Relaxed structures: Pnma GdAlO3(100) on Pnma GeS(001)

2 cells of GdAlO3(100) on 2 of GeS(001), with [010] along [010]; the film is strained by +0.9% and −2.7% in the plane and +1.2% along its normal. The learned potential PET-MAD placed the film on the substrate, for up to three pairs of terminations. DFT then relaxed up to 6 Å on each side of the interface, with the rest of the substrate held and the rest of the film rigid, and the same atoms of each slab alone.

The interface (28 Al, 28 Gd, 40 Ge, 84 O and 40 S atoms), relaxed in r2SCAN+rVV10:
220
Lattice="7.2042 0 0 0 10.5188 0 0 0 56" pbc="T T F"
Ge 2.708 0.469 7.121
Ge 6.31 0.469 7.121
S 0.908 1.477 8.391
S 4.51 1.477 8.391
S 2.705 8.924 8.405
S 6.307 8.924 8.405
Ge 0.899 3.919 8.879
Ge 4.501 3.919 8.879
Ge 0.903 9.251 10
Ge 4.505 9.251 10
S 2.7 3.632 10.457
S 6.302 3.632 10.457
S 0.902 6.888 10.582
S 4.505 6.888 10.582
Ge 2.708 1.262 11.187
Ge 6.31 1.262 11.187
Ge 2.705 6.58 12.175
Ge 6.307 6.58 12.175
S 0.909 1.608 12.774
S 4.511 1.608 12.774
S 2.702 8.924 12.882
S 6.304 8.924 12.882
Ge 0.9 3.96 13.431
Ge 4.503 3.96 13.431
Ge 0.9 9.219 14.477
Ge 4.503 9.219 14.477
S 2.702 3.664 15.026
S 6.304 3.664 15.026
S 0.9 6.854 15.087
S 4.503 6.854 15.087
Ge 2.702 1.299 15.636
Ge 6.304 1.299 15.636
Ge 2.702 6.559 16.682
Ge 6.304 6.559 16.682
S 0.9 1.595 17.231
S 4.503 1.595 17.231
S 2.702 8.924 17.292
S 6.304 8.924 17.292
Ge 0.9 3.96 17.84
Ge 4.503 3.96 17.84
Ge 0.9 9.219 18.887
Ge 4.503 9.219 18.887
S 2.702 3.664 19.436
S 6.304 3.664 19.436
S 0.9 6.854 19.496
S 4.503 6.854 19.496
Ge 2.702 1.299 20.045
Ge 6.304 1.299 20.045
Ge 2.702 6.559 21.091
Ge 6.304 6.559 21.091
S 0.9 1.595 21.64
S 4.503 1.595 21.64
S 2.702 8.924 21.701
S 6.304 8.924 21.701
Ge 0.9 3.96 22.25
Ge 4.503 3.96 22.25
Ge 0.9 9.219 23.296
Ge 4.503 9.219 23.296
S 2.701 3.677 23.871
S 6.305 3.677 23.871
S 0.904 6.856 23.924
S 4.506 6.855 23.971
Ge 2.704 1.306 24.444
Ge 6.302 1.306 24.445
Ge 2.69 6.627 25.551
Ge 6.323 6.626 25.552
S 2.69 9.081 25.963
S 6.321 9.08 25.964
S 0.901 1.6 26.076
S 4.503 1.606 26.063
Ge 0.903 10.014 27.278
Ge 4.505 10.015 27.278
Ge 0.91 4.325 27.895
Ge 4.512 4.348 28.052
S 4.51 6.858 28.163
S 0.909 6.79 28.421
Ge 2.786 7.879 29.414
Ge 6.235 7.878 29.413
S 2.631 3.907 29.486
S 6.394 3.907 29.486
O 2.93 6.748 30.912
O 6.095 6.749 30.912
O 2.84 1.157 30.974
O 6.188 1.157 30.973
Gd 0.911 5.549 31.375
Gd 0.911 0.287 31.478
O 4.513 3.24 31.83
O 0.912 2.59 31.941
Al 2.756 2.743 31.88
Al 6.272 2.743 31.879
O 4.513 8.662 31.877
O 0.911 7.878 31.98
Gd 4.514 0.371 32.145
Gd 4.513 5.453 32.136
Al 2.792 8.125 32.164
Al 6.235 8.126 32.163
O 2.412 4.508 32.855
O 6.615 4.508 32.854
O 2.386 9.685 33.068
O 6.64 9.685 33.067
O 2.962 1.861 33.535
O 6.065 1.861 33.534
O 3.023 7.071 33.568
O 6.004 7.071 33.567
Gd 0.912 3.004 34.255
O 4.513 5.1 34.445
Gd 0.911 8.239 34.406
O 4.513 10.443 34.518
Al 2.701 0.323 34.603
Al 6.326 0.323 34.602
Al 2.713 5.549 34.59
Al 6.314 5.549 34.589
O 0.912 0.726 34.732
O 0.912 5.947 34.694
Gd 4.515 2.856 34.891
Gd 4.515 8.19 34.922
O 2.42 4.043 35.709
O 6.611 4.045 35.706
O 2.423 9.309 35.756
O 6.607 9.311 35.754
O 3.014 1.419 36.175
O 6.009 1.416 36.17
O 3.014 6.675 36.161
O 6.01 6.672 36.155
Gd 0.907 0.25 37.04
Gd 0.907 5.509 37.04
O 4.526 3.374 37.192
O 4.526 8.633 37.192
Al 2.711 2.928 37.292
Al 6.313 2.928 37.292
Al 2.711 8.187 37.292
Al 6.313 8.187 37.292
O 0.896 2.482 37.391
O 0.896 7.741 37.391
Gd 4.514 0.346 37.54
Gd 4.514 5.605 37.54
O 2.402 4.435 38.425
O 6.644 4.459 38.431
O 2.402 9.694 38.425
O 6.644 9.719 38.431
O 3.042 1.829 38.823
O 6.004 1.805 38.826
O 3.042 7.088 38.823
O 6.004 7.064 38.826
Gd 0.912 2.977 39.713
Gd 0.912 8.237 39.713
O 4.498 5.112 39.863
O 4.498 10.372 39.863
Al 2.711 0.299 39.962
Al 6.313 0.299 39.962
Al 2.711 5.559 39.962
Al 6.313 5.558 39.962
O 0.924 0.745 40.06
O 0.924 6.004 40.06
Gd 4.509 2.878 40.212
Gd 4.509 8.137 40.212
O 2.379 4.026 41.1
O 6.623 4.053 41.099
O 2.379 9.286 41.1
O 6.623 9.312 41.099
O 3.019 1.421 41.498
O 5.981 1.397 41.494
O 3.019 6.68 41.498
O 5.981 6.657 41.494
Gd 0.907 0.25 42.382
Gd 0.907 5.509 42.382
O 4.526 3.374 42.534
O 4.526 8.633 42.534
Al 2.711 2.928 42.634
Al 6.313 2.928 42.634
Al 2.711 8.187 42.634
Al 6.313 8.187 42.634
O 0.896 2.482 42.733
O 0.896 7.741 42.733
Gd 4.514 0.346 42.882
Gd 4.514 5.605 42.882
O 2.398 4.471 43.722
O 6.626 4.473 43.727
O 2.398 9.73 43.722
O 6.626 9.733 43.727
O 3.022 1.824 44.176
O 5.994 1.821 44.178
O 3.022 7.083 44.176
O 5.994 7.081 44.178
Gd 0.907 2.96 44.986
Gd 0.907 8.219 44.986
O 4.509 5.128 45.23
O 4.509 10.387 45.23
Al 2.695 0.302 45.306
Al 6.326 0.301 45.307
Al 2.695 5.561 45.306
Al 6.326 5.56 45.307
O 0.908 0.746 45.41
O 0.908 6.006 45.41
Gd 4.51 2.822 45.593
Gd 4.51 8.081 45.593
O 2.407 3.995 46.321
O 6.613 3.994 46.322
O 2.407 9.255 46.321
O 6.613 9.253 46.322
O 2.992 1.425 46.895
O 6.028 1.426 46.896
O 2.992 6.685 46.895
O 6.028 6.685 46.896
Gd 0.908 0.313 47.784
Gd 0.908 5.572 47.784
Al 2.617 3.084 47.889
Al 6.404 3.085 47.889
Al 2.617 8.344 47.889
Al 6.404 8.345 47.889
O 4.509 3.16 47.955
O 4.509 8.419 47.955
Gd 4.51 0.161 48.178
O 0.908 2.491 48.205
Gd 4.51 5.421 48.178
O 0.908 7.75 48.205
O 2.582 4.632 48.869
O 6.438 4.632 48.869
O 2.582 9.891 48.869
O 6.438 9.892 48.869

The strained slab of Pnma GdAlO3(100) alone (28 Al, 28 Gd and 84 O atoms), relaxed in r2SCAN+rVV10:
140
Lattice="7.2042 0 0 0 10.5188 0 0 0 32" pbc="T T F"
O 2.832 1.284 7.05
O 6.2 1.284 7.049
O 2.832 6.544 7.05
O 6.2 6.544 7.049
O 4.516 3.384 7.74
O 4.516 8.643 7.74
Gd 0.914 0.463 7.776
Gd 0.914 5.723 7.777
O 0.914 2.789 7.952
Al 2.804 2.812 8.039
Al 6.228 2.812 8.038
O 0.914 8.05 7.951
Al 2.804 8.072 8.039
Al 6.228 8.072 8.038
Gd 4.516 0.335 8.149
Gd 4.516 5.594 8.148
O 2.466 4.443 9.071
O 6.566 4.443 9.071
O 2.466 9.702 9.071
O 6.566 9.702 9.071
O 2.995 1.874 9.593
O 6.039 1.874 9.591
O 2.994 7.134 9.593
O 6.04 7.134 9.591
Gd 0.915 3.07 10.365
Gd 0.915 8.329 10.365
Al 2.731 0.341 10.649
Al 6.303 0.342 10.647
O 4.516 5.199 10.572
Al 2.731 5.601 10.649
Al 6.303 5.601 10.647
O 4.516 10.459 10.572
O 0.915 0.737 10.67
O 0.915 5.996 10.67
Gd 4.518 2.95 10.937
Gd 4.518 8.209 10.937
O 2.414 4.101 11.792
O 6.623 4.104 11.79
O 2.414 9.36 11.792
O 6.623 9.363 11.79
O 3.005 1.466 12.21
O 6.026 1.464 12.204
O 3.005 6.726 12.21
O 6.026 6.723 12.204
Gd 0.911 0.297 13.079
Gd 0.911 5.557 13.079
O 4.53 3.421 13.231
O 4.53 8.681 13.231
Al 2.715 2.976 13.331
Al 6.317 2.976 13.331
Al 2.715 8.235 13.331
Al 6.317 8.235 13.331
O 0.9 2.53 13.43
O 0.9 7.789 13.43
Gd 4.518 0.393 13.579
Gd 4.518 5.653 13.579
O 2.406 4.483 14.464
O 6.648 4.507 14.47
O 2.406 9.742 14.464
O 6.648 9.766 14.47
O 3.046 1.877 14.862
O 6.008 1.853 14.865
O 3.046 7.136 14.862
O 6.008 7.112 14.865
Gd 0.916 3.025 15.752
Gd 0.916 8.285 15.752
O 4.502 5.16 15.902
O 4.502 10.419 15.902
Al 2.715 0.347 16.001
Al 6.317 0.346 16.001
Al 2.715 5.606 16.001
Al 6.317 5.606 16.001
O 0.928 0.792 16.099
O 0.928 6.052 16.099
Gd 4.513 2.926 16.251
Gd 4.513 8.185 16.251
O 2.383 4.074 17.139
O 6.627 4.101 17.138
O 2.383 9.333 17.139
O 6.627 9.36 17.138
O 5.985 1.445 17.533
O 3.023 1.469 17.537
O 3.023 6.728 17.537
O 5.985 6.705 17.533
Gd 0.911 0.297 18.422
Gd 0.911 5.557 18.422
O 4.53 3.421 18.573
O 4.53 8.681 18.573
Al 2.715 2.976 18.673
Al 6.317 2.976 18.674
Al 2.715 8.235 18.673
Al 6.317 8.235 18.674
O 0.9 2.53 18.772
O 0.9 7.789 18.772
Gd 4.518 0.393 18.922
Gd 4.518 5.653 18.922
O 2.402 4.518 19.761
O 6.63 4.521 19.766
O 2.402 9.778 19.761
O 6.63 9.78 19.766
O 3.026 1.872 20.215
O 5.998 1.869 20.217
O 3.026 7.131 20.215
O 5.998 7.129 20.217
Gd 0.911 3.008 21.026
Gd 0.911 8.267 21.026
Al 2.699 0.35 21.345
Al 6.33 0.349 21.346
O 4.513 5.176 21.269
Al 2.699 5.609 21.345
Al 6.33 5.608 21.346
O 4.513 10.435 21.269
O 0.912 0.794 21.45
O 0.912 6.054 21.45
Gd 4.514 2.87 21.632
Gd 4.514 8.129 21.632
O 2.411 4.043 22.36
O 6.617 4.042 22.361
O 2.411 9.302 22.36
O 6.617 9.301 22.361
O 2.997 1.473 22.934
O 6.032 1.473 22.935
O 2.997 6.733 22.934
O 6.032 6.733 22.935
Gd 0.912 0.361 23.823
Gd 0.912 5.62 23.823
Al 2.621 3.132 23.928
Al 6.408 3.133 23.928
Al 2.621 8.392 23.928
Al 6.408 8.393 23.928
O 4.513 3.208 23.994
O 4.513 8.467 23.994
Gd 4.514 0.209 24.217
O 0.912 2.539 24.244
Gd 4.514 5.469 24.217
O 0.912 7.798 24.244
O 2.586 4.679 24.909
O 6.442 4.68 24.908
O 2.586 9.939 24.909
O 6.442 9.939 24.908
